Relaxed surfaces of TaRh3Al2 (P4/mmm)

Miller indices refer to the conventional cell with roughly a = 2.9 Å, c = 10.1 Å. A slab's termination, or an adsorbate's site, needn't be the most stable one. Unless it was free, the lattice is the bulk crystal's, which may come from another functional.

A (103) slab (8 Al, 12 Rh and 4 Ta atoms), relaxed in RPBE:
24
Lattice="2.9416 0 0 0 13.4042 0 0 0 21.8569" pbc="T T F"
Al 0 3.174 7.485
Rh 1.471 0.998 7.61
Rh 1.471 5.385 7.563
Al 0 12.228 7.585
Ta 0 7.71 7.801
Rh 1.471 10.03 7.825
Al 0 1.109 9.649
Rh 1.471 3.243 9.665
Rh 1.471 12.382 9.818
Ta 0 5.631 9.851
Al 0 10.24 9.883
Rh 1.471 8.075 10.04
Rh 1.471 1.303 11.817
Ta 0 3.748 12.006
Rh 1.471 10.401 12.039
Al 0 12.543 11.973
Rh 1.471 6.135 12.192
Al 0 8.27 12.207
Rh 1.471 12.753 14.032
Ta 0 1.669 14.056
Rh 1.471 8.381 14.247
Rh 1.471 3.994 14.294
Al 0 10.555 14.272
Al 0 6.204 14.372

A (103) slab with O added as an adsorbate (16 Al, 1 O, 24 Rh and 8 Ta atoms), relaxed in RPBE with the first 24 atoms held:
49
Lattice="5.8832 0 0 0 13.4042 0 0 0 21.8569" pbc="T T F"
Al 0 3.174 6.235
Al 2.942 3.174 6.235
Rh 1.471 5.385 6.313
Rh 4.412 5.385 6.313
Al 0 12.228 6.335
Al 2.942 12.228 6.335
Rh 1.471 0.998 6.36
Rh 4.412 0.998 6.36
Ta 0 7.71 6.551
Ta 2.942 7.71 6.551
Rh 1.471 10.03 6.575
Rh 4.412 10.03 6.575
Al 0 1.109 8.399
Al 2.942 1.109 8.399
Rh 1.471 3.243 8.415
Rh 4.412 3.243 8.415
Ta 0 5.631 8.601
Ta 2.942 5.631 8.601
Al 0 10.24 8.633
Al 2.942 10.24 8.633
Rh 1.471 12.382 8.568
Rh 4.412 12.382 8.568
Rh 1.471 8.075 8.79
Rh 4.412 8.075 8.79
Rh 1.471 1.304 10.593
Rh 4.412 1.314 10.654
Ta 2.942 3.708 10.742
Ta 5.883 3.708 10.742
Al 0.007 12.532 10.702
Al 2.935 12.532 10.702
Rh 1.471 10.384 10.784
Rh 4.412 10.377 10.772
Rh 1.471 6.097 10.93
Rh 4.412 6.076 10.945
Al 2.942 8.244 10.951
Al 5.883 8.244 10.951
Rh 4.412 12.602 12.743
Rh 1.471 12.717 12.767
Ta 0.001 1.554 12.937
Ta 2.941 1.554 12.937
Rh 1.471 3.914 12.949
Rh 4.412 4.107 13.019
Rh 1.471 8.344 12.99
Rh 4.412 8.342 12.989
Al 0.006 10.489 13.023
Al 2.936 10.489 13.023
Al 0.016 6.194 13.136
Al 2.925 6.194 13.136
O 4.412 2.141 14.122

A (103) slab with O added as an adsorbate (16 Al, 1 O, 24 Rh and 8 Ta atoms), relaxed in RPBE with the first 24 atoms held:
49
Lattice="5.8832 0 0 0 13.4042 0 0 0 21.8569" pbc="T T F"
Al 0 3.174 6.235
Al 2.942 3.174 6.235
Rh 1.471 5.385 6.313
Rh 4.412 5.385 6.313
Al 0 12.228 6.335
Al 2.942 12.228 6.335
Rh 1.471 0.998 6.36
Rh 4.412 0.998 6.36
Ta 0 7.71 6.551
Ta 2.942 7.71 6.551
Rh 1.471 10.03 6.575
Rh 4.412 10.03 6.575
Al 0 1.109 8.399
Al 2.942 1.109 8.399
Rh 1.471 3.243 8.415
Rh 4.412 3.243 8.415
Ta 0 5.631 8.601
Ta 2.942 5.631 8.601
Al 0 10.24 8.633
Al 2.942 10.24 8.633
Rh 1.471 12.382 8.568
Rh 4.412 12.382 8.568
Rh 1.471 8.075 8.79
Rh 4.412 8.075 8.79
Rh 1.471 1.309 10.647
Rh 4.412 1.312 10.592
Ta 0 3.704 10.746
Ta 2.942 3.704 10.746
Al 0.002 12.537 10.713
Al 2.94 12.537 10.713
Rh 1.471 10.383 10.784
Rh 4.412 10.372 10.781
Rh 1.471 6.098 10.923
Rh 4.412 6.09 10.933
Al 0.002 8.241 10.95
Al 2.94 8.241 10.95
Rh 4.412 12.687 12.732
Rh 1.471 12.484 12.774
Ta 0.006 1.559 12.958
Ta 2.936 1.559 12.958
Rh 4.412 3.864 12.984
Rh 1.471 4.018 12.988
Rh 1.471 8.3 12.991
Rh 4.412 8.307 12.993
Al 2.954 10.443 13.014
Al 5.871 10.443 13.014
Al 2.95 6.148 13.129
Al 5.875 6.148 13.129
O 1.471 0.992 14.148

A (103) slab with H added as an adsorbate (16 Al, 1 H, 24 Rh and 8 Ta atoms), relaxed in RPBE with the first 24 atoms held:
49
Lattice="5.8832 0 0 0 13.4042 0 0 0 21.8569" pbc="T T F"
Al 0 3.174 6.235
Al 2.942 3.174 6.235
Rh 1.471 5.385 6.313
Rh 4.412 5.385 6.313
Al 0 12.228 6.335
Al 2.942 12.228 6.335
Rh 1.471 0.998 6.36
Rh 4.412 0.998 6.36
Ta 0 7.71 6.551
Ta 2.942 7.71 6.551
Rh 1.471 10.03 6.575
Rh 4.412 10.03 6.575
Al 0 1.109 8.399
Al 2.942 1.109 8.399
Rh 1.471 3.243 8.415
Rh 4.412 3.243 8.415
Ta 0 5.631 8.601
Ta 2.942 5.631 8.601
Al 0 10.24 8.633
Al 2.942 10.24 8.633
Rh 1.471 12.382 8.568
Rh 4.412 12.382 8.568
Rh 1.471 8.075 8.79
Rh 4.412 8.075 8.79
Rh 1.471 1.305 10.555
Rh 4.412 1.313 10.577
Al 0.001 12.548 10.717
Al 2.941 12.548 10.717
Ta 0.005 3.737 10.753
Ta 2.936 3.737 10.753
Rh 1.471 10.407 10.788
Rh 4.412 10.405 10.784
Rh 1.471 6.143 10.932
Rh 4.412 6.117 10.952
Al 2.944 8.273 10.953
Al 5.88 8.273 10.953
Ta 0.01 1.675 12.815
Ta 2.931 1.675 12.815
Rh 4.412 12.747 12.764
Rh 1.471 12.762 12.772
Rh 1.471 4.032 13.027
Rh 4.412 4.099 13.045
Rh 1.471 8.404 12.994
Rh 4.412 8.407 12.996
Al 2.944 10.57 13.022
Al 5.881 10.57 13.022
Al 0.008 6.244 13.126
Al 2.934 6.244 13.126
H 4.412 2.555 14.004

A (103) slab with H added as an adsorbate (16 Al, 1 H, 24 Rh and 8 Ta atoms), relaxed in RPBE with the first 24 atoms held:
49
Lattice="5.8832 0 0 0 13.4042 0 0 0 21.8569" pbc="T T F"
Al 0 3.174 6.235
Al 2.942 3.174 6.235
Rh 1.471 5.385 6.313
Rh 4.412 5.385 6.313
Al 0 12.228 6.335
Al 2.942 12.228 6.335
Rh 1.471 0.998 6.36
Rh 4.412 0.998 6.36
Ta 0 7.71 6.551
Ta 2.942 7.71 6.551
Rh 1.471 10.03 6.575
Rh 4.412 10.03 6.575
Al 0 1.109 8.399
Al 2.942 1.109 8.399
Rh 1.471 3.243 8.415
Rh 4.412 3.243 8.415
Ta 0 5.631 8.601
Ta 2.942 5.631 8.601
Al 0 10.24 8.633
Al 2.942 10.24 8.633
Rh 1.471 12.382 8.568
Rh 4.412 12.382 8.568
Rh 1.471 8.075 8.79
Rh 4.412 8.075 8.79
Rh 1.473 1.308 10.56
Rh 4.41 1.308 10.56
Ta 2.942 3.742 10.747
Al 0 12.549 10.721
Al 2.942 12.549 10.714
Ta 0 3.754 10.764
Rh 1.472 10.41 10.787
Rh 4.412 10.41 10.787
Rh 1.468 6.132 10.945
Rh 4.415 6.132 10.945
Al 0 8.28 10.954
Al 2.942 8.273 10.952
Ta 0 1.649 12.79
Ta 2.942 1.709 12.803
Rh 1.476 12.765 12.772
Rh 4.407 12.765 12.772
Rh 1.474 8.406 12.993
Rh 4.409 8.406 12.993
Al 0 10.574 13.02
Al 2.942 10.572 13.025
Rh 1.456 4.046 13.084
Rh 4.428 4.046 13.084
Al 2.942 6.225 13.119
Al 0 6.261 13.121
H 0 3.286 14.014

A (103) slab with H added as an adsorbate (16 Al, 1 H, 24 Rh and 8 Ta atoms), relaxed in RPBE with the first 24 atoms held:
49
Lattice="5.8832 0 0 0 13.4042 0 0 0 21.8569" pbc="T T F"
Al 0 3.174 6.235
Al 2.942 3.174 6.235
Rh 1.471 5.385 6.313
Rh 4.412 5.385 6.313
Al 0 12.228 6.335
Al 2.942 12.228 6.335
Rh 1.471 0.998 6.36
Rh 4.412 0.998 6.36
Ta 0 7.71 6.551
Ta 2.942 7.71 6.551
Rh 1.471 10.03 6.575
Rh 4.412 10.03 6.575
Al 0 1.109 8.399
Al 2.942 1.109 8.399
Rh 1.471 3.243 8.415
Rh 4.412 3.243 8.415
Ta 0 5.631 8.601
Ta 2.942 5.631 8.601
Al 0 10.24 8.633
Al 2.942 10.24 8.633
Rh 1.471 12.382 8.568
Rh 4.412 12.382 8.568
Rh 1.471 8.075 8.79
Rh 4.412 8.075 8.79
Rh 1.471 1.292 10.571
Rh 4.412 1.304 10.573
Al 2.944 12.549 10.722
Al 5.881 12.549 10.722
Ta 0 3.74 10.761
Ta 2.942 3.74 10.761
Rh 1.471 10.411 10.798
Rh 4.412 10.408 10.788
Rh 1.471 6.127 10.932
Rh 4.412 6.135 10.942
Al 0.001 8.269 10.954
Al 2.941 8.269 10.954
Ta 0 1.646 12.822
Ta 2.941 1.646 12.822
Rh 4.412 12.738 12.78
Rh 1.471 12.767 12.842
Rh 1.471 3.98 13.037
Rh 4.412 3.978 13.042
Rh 1.471 8.379 12.984
Rh 4.412 8.386 12.997
Al 0.001 10.544 13.018
Al 2.941 10.544 13.018
Al 0.001 6.197 13.121
Al 2.941 6.197 13.121
H 1.471 12.037 14.302

A (103) slab with CH3 added as an adsorbate (16 Al, 1 C, 3 H, 24 Rh and 8 Ta atoms), relaxed in RPBE with the first 24 atoms held:
52
Lattice="5.8832 0 0 0 13.4042 0 0 0 21.8569" pbc="T T F"
Al 0 3.174 6.235
Al 2.942 3.174 6.235
Rh 1.471 5.385 6.313
Rh 4.412 5.385 6.313
Al 0 12.228 6.335
Al 2.942 12.228 6.335
Rh 1.471 0.998 6.36
Rh 4.412 0.998 6.36
Ta 0 7.71 6.551
Ta 2.942 7.71 6.551
Rh 1.471 10.03 6.575
Rh 4.412 10.03 6.575
Al 0 1.109 8.399
Al 2.942 1.109 8.399
Rh 1.471 3.243 8.415
Rh 4.412 3.243 8.415
Ta 0 5.631 8.601
Ta 2.942 5.631 8.601
Al 0 10.24 8.633
Al 2.942 10.24 8.633
Rh 1.471 12.382 8.568
Rh 4.412 12.382 8.568
Rh 1.471 8.075 8.79
Rh 4.412 8.075 8.79
Rh 1.471 1.319 10.598
Rh 4.413 1.308 10.557
Al 2.947 12.55 10.71
Al 5.878 12.55 10.71
Ta 2.949 3.727 10.755
Ta 5.876 3.727 10.755
Rh 1.471 10.398 10.782
Rh 4.412 10.405 10.786
Rh 1.471 6.1 10.95
Rh 4.412 6.136 10.924
Al 0.004 8.268 10.952
Al 2.937 8.268 10.953
Rh 1.471 12.704 12.747
Rh 4.412 12.756 12.771
Ta 0 1.654 12.853
Ta 2.942 1.655 12.853
Rh 4.413 4.035 13
Rh 1.471 4.084 13.049
Rh 1.471 8.392 12.996
Rh 4.412 8.395 12.99
Al 2.943 10.555 13.018
Al 5.882 10.555 13.018
Al 2.952 6.237 13.122
Al 5.873 6.237 13.122
C 1.471 2.433 14.647
H 0.578 1.87 15.041
H 2.363 1.87 15.041
H 1.471 3.366 15.246

A (103) slab with CH3 added as an adsorbate (16 Al, 1 C, 3 H, 24 Rh and 8 Ta atoms), relaxed in RPBE with the first 24 atoms held:
52
Lattice="5.8832 0 0 0 13.4042 0 0 0 21.8569" pbc="T T F"
Al 0 3.174 6.235
Al 2.942 3.174 6.235
Rh 1.471 5.385 6.313
Rh 4.412 5.385 6.313
Al 0 12.228 6.335
Al 2.942 12.228 6.335
Rh 1.471 0.998 6.36
Rh 4.412 0.998 6.36
Ta 0 7.71 6.551
Ta 2.942 7.71 6.551
Rh 1.471 10.03 6.575
Rh 4.412 10.03 6.575
Al 0 1.109 8.399
Al 2.942 1.109 8.399
Rh 1.471 3.243 8.415
Rh 4.412 3.243 8.415
Ta 0 5.631 8.601
Ta 2.942 5.631 8.601
Al 0 10.24 8.633
Al 2.942 10.24 8.633
Rh 1.471 12.382 8.568
Rh 4.412 12.382 8.568
Rh 1.471 8.075 8.79
Rh 4.412 8.075 8.79
Rh 1.471 1.299 10.603
Rh 4.413 1.299 10.586
Al 2.947 12.539 10.721
Al 5.879 12.538 10.721
Ta 0.001 3.709 10.757
Ta 2.941 3.709 10.757
Rh 1.471 10.407 10.8
Rh 4.413 10.376 10.774
Rh 1.471 6.11 10.926
Rh 4.413 6.104 10.931
Al 0.003 8.252 10.951
Al 2.939 8.252 10.951
Rh 1.471 12.585 12.807
Rh 4.413 12.659 12.761
Ta 0.009 1.586 12.881
Ta 2.933 1.585 12.881
Rh 4.413 3.917 13.009
Rh 1.471 3.996 13.003
Rh 1.471 8.323 12.993
Rh 4.413 8.324 12.991
Al 2.956 10.472 13.017
Al 5.87 10.472 13.017
Al 2.948 6.158 13.123
Al 5.878 6.158 13.123
C 1.472 0.719 14.606
H 0.575 1.244 15.044
H 2.368 1.244 15.044
H 1.472 13.144 15.12

A (103) slab (16 Al, 24 Rh and 8 Ta atoms), relaxed in RPBE with the first 24 atoms held:
48
Lattice="5.8832 0 0 0 13.4042 0 0 0 21.8569" pbc="T T F"
Al 0 3.174 6.235
Al 2.942 3.174 6.235
Rh 1.471 5.385 6.313
Rh 4.412 5.385 6.313
Al 0 12.228 6.335
Al 2.942 12.228 6.335
Rh 1.471 0.998 6.36
Rh 4.412 0.998 6.36
Ta 0 7.71 6.551
Ta 2.942 7.71 6.551
Rh 1.471 10.03 6.575
Rh 4.412 10.03 6.575
Al 0 1.109 8.399
Al 2.942 1.109 8.399
Rh 1.471 3.243 8.415
Rh 4.412 3.243 8.415
Ta 0 5.631 8.601
Ta 2.942 5.631 8.601
Al 0 10.24 8.633
Al 2.942 10.24 8.633
Rh 1.471 12.382 8.568
Rh 4.412 12.382 8.568
Rh 1.471 8.075 8.79
Rh 4.412 8.075 8.79
Rh 1.471 1.303 10.569
Rh 4.412 1.303 10.569
Al 0 12.541 10.72
Al 2.942 12.541 10.72
Ta 0 3.741 10.759
Ta 2.942 3.741 10.759
Rh 1.471 10.403 10.789
Rh 4.412 10.403 10.789
Rh 1.471 6.134 10.938
Rh 4.412 6.134 10.938
Al 0 8.271 10.956
Al 2.942 8.271 10.956
Ta 0 1.661 12.808
Ta 2.942 1.661 12.808
Rh 1.471 12.754 12.78
Rh 4.412 12.754 12.78
Rh 1.471 3.986 13.039
Rh 4.412 3.986 13.039
Rh 1.471 8.378 12.994
Rh 4.412 8.378 12.994
Al 0 10.55 13.02
Al 2.942 10.55 13.02
Al 0 6.199 13.122
Al 2.942 6.199 13.122

A (103) slab with N added as an adsorbate (16 Al, 1 N, 24 Rh and 8 Ta atoms), relaxed in RPBE with the first 24 atoms held:
49
Lattice="5.8832 0 0 0 13.4042 0 0 0 21.8569" pbc="T T F"
Al 0 3.174 6.235
Al 2.942 3.174 6.235
Rh 1.471 5.385 6.313
Rh 4.412 5.385 6.313
Al 0 12.228 6.335
Al 2.942 12.228 6.335
Rh 1.471 0.998 6.36
Rh 4.412 0.998 6.36
Ta 0 7.71 6.551
Ta 2.942 7.71 6.551
Rh 1.471 10.03 6.575
Rh 4.412 10.03 6.575
Al 0 1.109 8.399
Al 2.942 1.109 8.399
Rh 1.471 3.243 8.415
Rh 4.412 3.243 8.415
Ta 0 5.631 8.601
Ta 2.942 5.631 8.601
Al 0 10.24 8.633
Al 2.942 10.24 8.633
Rh 1.471 12.382 8.568
Rh 4.412 12.382 8.568
Rh 1.471 8.075 8.79
Rh 4.412 8.075 8.79
Rh 1.471 1.29 10.574
Rh 4.412 1.304 10.654
Al 0.009 12.525 10.708
Al 2.933 12.525 10.708
Ta 2.945 3.692 10.761
Ta 5.88 3.692 10.761
Rh 1.471 10.373 10.777
Rh 4.412 10.37 10.768
Rh 1.471 6.088 10.92
Rh 4.412 6.077 10.938
Al 0 8.238 10.952
Al 2.942 8.238 10.952
Rh 4.412 12.588 12.748
Rh 1.471 12.665 12.779
Ta 2.951 1.533 12.952
Ta 5.874 1.533 12.952
Rh 1.471 3.891 12.953
Rh 4.412 4.083 13.035
Rh 1.471 8.329 12.988
Rh 4.412 8.331 12.99
Al 0.004 10.472 13.024
Al 2.938 10.472 13.024
Al 0.018 6.177 13.124
Al 2.924 6.177 13.124
N 4.412 2.206 14.041

A (103) slab with N added as an adsorbate (16 Al, 1 N, 24 Rh and 8 Ta atoms), relaxed in RPBE with the first 24 atoms held:
49
Lattice="5.8832 0 0 0 13.4042 0 0 0 21.8569" pbc="T T F"
Al 0 3.174 6.235
Al 2.942 3.174 6.235
Rh 1.471 5.385 6.313
Rh 4.412 5.385 6.313
Al 0 12.228 6.335
Al 2.942 12.228 6.335
Rh 1.471 0.998 6.36
Rh 4.412 0.998 6.36
Ta 0 7.71 6.551
Ta 2.942 7.71 6.551
Rh 1.471 10.03 6.575
Rh 4.412 10.03 6.575
Al 0 1.109 8.399
Al 2.942 1.109 8.399
Rh 1.471 3.243 8.415
Rh 4.412 3.243 8.415
Ta 0 5.631 8.601
Ta 2.942 5.631 8.601
Al 0 10.24 8.633
Al 2.942 10.24 8.633
Rh 1.471 12.382 8.568
Rh 4.412 12.382 8.568
Rh 1.471 8.075 8.79
Rh 4.412 8.075 8.79
Rh 4.412 1.303 10.569
Rh 1.471 1.316 10.655
Al 0.005 12.532 10.721
Al 2.937 12.532 10.721
Ta 2.945 3.695 10.751
Ta 5.88 3.695 10.751
Rh 1.471 10.37 10.781
Rh 4.412 10.366 10.778
Rh 1.471 6.084 10.92
Rh 4.412 6.084 10.925
Al 0.002 8.233 10.949
Al 2.94 8.233 10.949
Rh 4.412 12.664 12.739
Rh 1.471 12.484 12.789
Ta 0.009 1.525 12.986
Ta 2.933 1.525 12.986
Rh 4.412 3.859 12.986
Rh 1.471 3.996 12.988
Rh 1.471 8.28 12.99
Rh 4.412 8.294 12.991
Al 2.949 10.432 13.011
Al 5.876 10.432 13.011
Al 2.95 6.128 13.127
Al 5.875 6.128 13.127
N 1.471 0.904 14.081
